Relaxed surfaces of MoReB4 (P-6m2)

Miller indices refer to the conventional cell with roughly a = 2.9 Å, c = 7.6 Å. A slab's termination, or an adsorbate's site, needn't be the most stable one. Unless it was free, the lattice is the bulk crystal's, which may come from another functional.

A (10-10) slab (20 B, 5 Mo and 5 Re atoms), relaxed in r2SCAN with the first 12 atoms held:
30
Lattice="2.9068 0 0 0 7.6054 0 0 0 25.4885" pbc="T T F"
B 1.453 1.594 10.646
Re 1.453 3.803 10.646
B 1.453 6.011 10.646
Mo 1.453 0 12.325
B 1.453 2.262 12.325
B 1.453 5.344 12.325
B 0 1.594 13.164
Re 0 3.803 13.164
B 0 6.011 13.164
Mo 0 0 14.842
B 0 2.262 14.842
B 0 5.344 14.842
Mo 1.453 0 7.437
B 1.453 2.297 7.525
B 1.453 5.309 7.525
B 0 1.592 7.973
B 0 6.013 7.973
Re 0 3.803 8.19
Mo 0 0 9.788
B 0 2.268 9.835
B 0 5.337 9.835
B 1.453 1.589 15.686
Re 1.453 3.803 15.666
B 1.453 6.016 15.686
Mo 1.453 0 17.381
B 1.453 2.269 17.431
B 1.453 5.336 17.431
B 0 1.608 17.998
Re 0 3.803 18.005
B 0 5.997 17.998

A (10-11) slab (40 B, 10 Mo and 10 Re atoms), relaxed in r2SCAN with the first 22 atoms held:
60
Lattice="5.8135 0 0 1.4534 8.0112 0 0 0 26.5291" pbc="T T F"
B 1.453 4.389 11.068
B 4.36 4.389 11.068
B 1.453 0.301 11.483
B 4.36 0.301 11.483
B 1.453 7.415 12.07
B 4.36 7.415 12.07
B 1.453 3.228 12.451
B 4.36 3.228 12.451
Re 2.907 1.501 12.764
Re 5.814 1.501 12.764
Mo 1.453 5.375 13.162
Mo 4.36 5.375 13.162
B 2.907 3.598 13.458
B 5.814 3.598 13.458
B 1.453 7.521 13.873
B 4.36 7.521 13.873
B 2.907 6.624 14.459
B 5.814 6.624 14.459
B 2.907 2.437 14.841
B 5.814 2.437 14.841
Re 1.453 0.71 15.153
Re 4.36 0.71 15.153
B 1.449 4.614 7.825
B 4.363 4.618 7.807
Re 2.884 3.081 8.11
Re 5.836 3.079 8.108
B 1.454 1.157 8.19
Mo 1.467 6.966 8.418
Mo 4.345 6.969 8.418
B 2.913 5.235 8.456
B 5.807 5.241 8.471
B 2.94 1.097 9.152
B 5.782 1.095 9.151
B 4.36 0.186 9.607
B 1.452 0.159 9.712
B 2.907 3.989 10.061
B 5.812 3.997 10.054
Re 1.452 2.28 10.419
Re 4.361 2.279 10.392
Mo 2.909 6.173 10.717
Mo 5.812 6.176 10.715
Mo 2.903 4.574 15.566
Mo 5.81 4.598 15.569
B 1.452 2.821 15.851
B 4.358 2.811 15.855
B 2.902 6.736 16.235
B 5.814 6.738 16.282
B 1.42 5.813 16.859
B 4.389 5.826 16.858
B 1.438 1.633 17.282
B 4.373 1.637 17.299
Re 1.468 7.968 17.463
Re 4.347 7.982 17.46
B 2.906 2.161 17.956
B 5.811 2.151 18.033
Mo 1.499 3.832 17.995
Mo 4.311 3.834 17.994
B 1.93 6.116 18.518
B 3.839 6.142 18.507
B 2.905 5.001 19.187

A (20-21) slab (36 B, 9 Mo and 9 Re atoms), relaxed in r2SCAN with the first 20 atoms held:
54
Lattice="2.9068 0 0 1.4534 15.4178 0 0 0 25.9543" pbc="T T F"
B 2.907 9.187 11.015
B 1.453 5.246 11.214
B 2.907 12.228 11.519
B 1.453 8.391 11.734
Mo 2.907 14.459 11.888
Re 1.453 10.57 12.095
B 1.453 1.272 12.257
B 1.453 12.749 12.455
B 1.453 4.313 12.76
B 2.907 0.477 12.976
Mo 1.453 6.544 13.13
Re 2.907 2.656 13.337
B 1.453 8.776 13.499
B 2.907 4.835 13.697
B 1.453 11.817 14.002
B 2.907 7.98 14.218
Mo 1.453 14.048 14.371
Re 2.907 10.159 14.578
B 2.907 0.861 14.741
B 2.907 12.338 14.939
B 1.453 1.907 7.738
B 2.907 1.259 8.039
B 1.453 5.012 7.989
Mo 1.453 7.334 8.311
Re 2.907 3.437 8.455
B 2.907 5.649 8.515
B 1.453 9.587 8.756
B 2.907 8.817 9.089
B 1.453 12.567 9.294
Mo 1.453 14.883 9.4
Re 2.907 10.969 9.662
B 2.907 1.643 9.805
B 2.907 13.21 9.866
B 2.907 4.691 10.303
B 1.453 0.845 10.512
Mo 2.907 6.954 10.62
Re 1.453 3.058 10.877
B 2.907 3.912 15.246
B 1.453 0.061 15.467
Mo 2.907 6.131 15.606
Re 1.453 2.252 15.807
B 2.907 8.342 16.019
B 1.453 4.455 16.189
B 2.907 11.372 16.558
B 1.453 7.572 16.658
Re 1.453 9.757 16.891
Mo 2.907 13.637 16.898
B 1.453 11.945 17.219
B 1.453 0.478 17.298
B 1.453 3.545 17.786
B 1.453 15.152 17.765
Re 2.907 1.902 18.109
Mo 1.453 5.722 18.068
B 2.907 4.113 18.462

A (21-30) slab (44 B, 11 Mo and 11 Re atoms), relaxed in r2SCAN with the first 24 atoms held:
66
Lattice="7.6054 0 0 0 7.6906 0 0 0 24.4118" pbc="T T F"
B 1.594 4.944 10.462
Re 3.803 4.944 10.462
B 6.011 4.944 10.462
Mo 0 1.648 11.096
B 2.262 1.648 11.096
B 5.344 1.648 11.096
B 1.594 0 11.413
Re 3.803 0 11.413
B 6.011 0 11.413
Mo 0 4.395 12.047
B 2.262 4.395 12.047
B 5.344 4.395 12.047
B 1.594 2.747 12.364
Re 3.803 2.747 12.364
B 6.011 2.747 12.364
Mo 0 7.141 12.999
B 2.262 7.141 12.999
B 5.344 7.141 12.999
B 1.594 5.493 13.316
Re 3.803 5.493 13.316
B 6.011 5.493 13.316
Mo 0 2.197 13.95
B 2.262 2.197 13.95
B 5.344 2.197 13.95
Mo 0 5.926 7.383
B 2.288 5.936 7.406
B 5.317 5.936 7.406
B 1.629 4.438 7.681
B 5.976 4.438 7.681
Re 3.803 4.48 7.795
B 1.598 7.214 8.248
B 6.007 7.214 8.248
Mo 0 1.047 8.369
B 2.29 1.037 8.477
B 5.315 1.037 8.477
Re 3.803 7.095 8.598
Mo 0 3.857 9.135
B 2.251 3.803 9.186
B 5.354 3.803 9.186
B 1.573 2.211 9.505
Re 3.803 2.193 9.529
B 6.032 2.211 9.505
Mo 0 6.609 10.066
B 2.284 6.583 10.177
B 5.321 6.583 10.177
B 1.583 0.54 14.275
Re 3.803 0.533 14.252
B 6.022 0.54 14.275
B 2.274 4.928 14.902
B 5.331 4.928 14.902
Mo 0 4.976 14.941
B 1.576 3.342 15.244
Re 3.803 3.311 15.226
B 6.03 3.342 15.244
Mo 0 7.685 15.911
B 2.259 7.661 15.947
B 5.347 7.661 15.947
B 1.61 6.087 15.992
Re 3.803 6.102 15.99
B 5.995 6.087 15.992
Mo 0 2.635 16.688
B 2.266 2.651 16.666
B 5.34 2.651 16.666
Re 3.803 1.172 16.896
B 1.623 1.173 17.029
B 5.983 1.173 17.029
